Relaxed point defects in Y2Ir2O7 (Fd-3m)

Each is one defect in a periodic cell, named by the atoms that it adds and removes. Nearby atoms may have rearranged, and its site needn't be the most stable one. Unless it was free, the lattice is the bulk crystal's, which may come from another functional.

One O vacancy (Ir16O55Y16, net moment 15.6 μB), relaxed in r2SCAN:
87
Lattice="0 10.1641 0 -10.1641 0 0 0 0 10.1641" pbc="T T T"
Y -2.552 2.538 0.003
Ir -5.095 5.05 0.021
Y -7.617 7.634 0.002
Ir -7.587 2.373 0.168
O -1.271 8.875 0.871
O -6.305 3.691 0.982
O -3.868 1.271 1.271
O -0.927 1.271 1.271
O -8.893 3.376 1.29
O -3.784 4.208 1.275
O -8.887 6.353 1.271
O -5.987 6.353 1.271
O -1.65 6.353 1.271
O -3.784 8.497 1.266
O -8.893 9.329 1.251
O -6.305 9.014 1.559
O -1.271 3.83 1.67
Ir -7.587 0.168 2.373
Y -2.552 0.003 2.538
Ir -0.025 2.549 2.549
Y -7.617 5.071 2.539
Ir -2.537 5.11 2.545
Ir -5.095 7.655 2.52
Y -5.001 2.61 2.61
Y -10.13 7.641 2.552
O -8.893 1.29 3.376
O -3.844 6.368 3.42
O -6.305 0.982 3.691
O -1.271 1.67 3.83
O -9.29 3.813 3.813
O -6.354 3.845 3.845
O -3.428 3.844 3.844
O -1.275 5.992 3.822
O -6.369 6.772 3.794
O -8.473 8.911 3.794
O -4.195 8.914 3.791
O -1.266 8.905 3.8
O -3.784 1.275 4.208
O -8.89 6.348 4.185
Ir -5.095 0.021 5.05
Y -7.617 2.539 5.071
Ir -2.537 2.545 5.11
Y -5.093 5.102 5.102
Ir -0.004 5.086 5.086
Ir -7.63 7.643 5.062
Y -2.544 7.635 5.07
Y -10.13 10.153 5.064
O -6.369 8.911 5.933
O -1.275 3.822 5.992
O -8.89 4.185 6.348
O -3.844 9.285 6.337
O -8.887 1.271 6.353
O -5.987 1.271 6.353
O -1.65 1.271 6.353
O -3.844 3.42 6.368
O -6.767 6.353 6.353
O -3.798 6.353 6.353
O -0.878 6.353 6.353
O -8.89 8.52 6.357
O -1.275 8.883 6.714
O -6.369 3.794 6.772
Y -7.617 0.002 7.634
Y -10.13 2.552 7.641
Ir -7.63 5.062 7.643
Y -2.544 5.07 7.635
Y -5.093 7.603 7.603
Ir -0.004 7.619 7.619
Ir -2.537 10.16 7.595
Ir -5.095 2.52 7.655
O -3.784 1.266 8.497
O -8.89 6.357 8.52
O -1.271 0.871 8.875
O -8.473 3.794 8.911
O -4.195 3.791 8.914
O -1.266 3.8 8.905
O -6.369 5.933 8.911
O -1.275 6.714 8.883
O -9.29 8.892 8.892
O -6.354 8.86 8.86
O -3.428 8.861 8.861
O -6.305 1.559 9.014
O -8.893 1.251 9.329
O -3.844 6.337 9.285
Y -5.001 10.095 10.095
Y -10.13 5.064 10.153
Ir -2.537 7.595 10.16
Ir -0.025 10.157 10.157
